Relaxed structures: GaAs0.125Sb0.875/In0.0625Al0.9375As on AlAs0.55Sb0.45(001)

Each layer is strained to the substrate's lattice, and an alloy is one quasirandom cell.

A superlattice of the two layers (Al22As28Ga24In2Sb20), relaxed in r2SCAN:
96
Lattice="8.3297 0 0 0 8.3297 0 0 0 35.0686" pbc="T T T"
Ga 4.085 0.003 0.831
Ga 0.008 4.136 0.776
Ga 4.161 4.165 0.779
Ga 0.088 0.027 0.856
As 2.103 0.029 2.32
Sb 6.234 0.021 2.339
Sb 6.239 4.138 2.341
Sb 2.093 4.151 2.343
Ga 2.085 6.355 3.763
Ga 2.162 1.994 3.857
Ga 6.148 2.076 3.95
Ga 6.25 6.247 3.857
Sb 0.011 2.062 5.391
As 4.138 2.062 5.382
Sb 0.024 6.267 5.381
Sb 4.145 6.261 5.376
Ga 4.162 0.09 6.873
Ga 4.147 4.069 6.854
Ga 0.015 4.165 6.937
Ga 8.328 8.329 6.966
Sb 2.099 0.013 8.487
Sb 6.227 0.016 8.486
Sb 2.099 4.149 8.49
Sb 6.229 4.149 8.488
Ga 2.091 6.248 10.049
Ga 2.079 2.079 10.064
Ga 6.253 2.065 10.089
Ga 6.235 6.265 10.065
Sb 4.15 2.051 11.634
Sb 4.15 6.281 11.637
Sb 0.018 2.062 11.654
Sb 0.013 6.268 11.658
Ga 4.168 4.166 13.131
Ga 8.328 4.149 13.207
Ga 0.099 0.019 13.297
Ga 4.079 0.002 13.27
Sb 6.205 4.14 14.739
Sb 2.125 4.153 14.724
As 2.11 0.027 14.766
Sb 6.233 0.018 14.774
Ga 2.115 6.334 16.182
Ga 2.192 2.016 16.277
Ga 6.224 6.233 16.28
Ga 6.12 2.089 16.373
Sb 0.016 2.151 17.747
Sb 0.031 6.172 17.749
Sb 4.142 6.267 17.837
As 4.134 2.063 17.852
Al 4.141 4.068 19.324
In 8.327 0.001 19.438
Al 4.16 0.096 19.366
Al 0.025 4.155 19.423
As 6.224 4.147 20.734
As 2.108 4.145 20.778
As 2.197 0.019 20.862
As 6.127 0.02 20.855
Al 6.209 6.228 22.137
Al 2.099 2.095 22.19
Al 6.23 2.104 22.173
Al 2.119 6.234 22.153
As 8.326 2.085 23.519
As 4.168 6.234 23.544
As 8.326 6.245 23.476
As 4.169 2.097 23.553
Al 4.166 4.167 24.896
Al 8.329 4.173 24.873
Al 4.168 8.328 24.896
Al 8.327 8.322 24.875
As 2.089 4.168 26.234
As 6.241 4.168 26.234
As 2.078 8.327 26.257
As 6.252 8.326 26.258
Al 2.095 2.099 27.607
Al 6.236 2.097 27.603
Al 2.096 6.231 27.611
Al 6.235 6.233 27.607
As 8.327 2.181 28.92
As 8.327 6.148 28.92
As 4.168 2.085 29
As 4.169 6.244 28.999
In 0 -0.001 30.376
Al 4.173 4.167 30.383
Al 8.322 4.165 30.38
Al 4.167 8.326 30.374
As 2.081 4.169 31.74
As 6.25 4.168 31.782
As 2.182 8.325 31.826
As 6.15 8.325 31.833
Al 2.101 2.099 33.121
Al 2.091 6.229 33.139
Al 6.232 2.079 33.156
Al 6.239 6.25 33.173
As 0.02 2.062 34.47
As 4.148 2.085 34.504
As 4.147 6.247 34.511
As 0.018 6.263 34.519
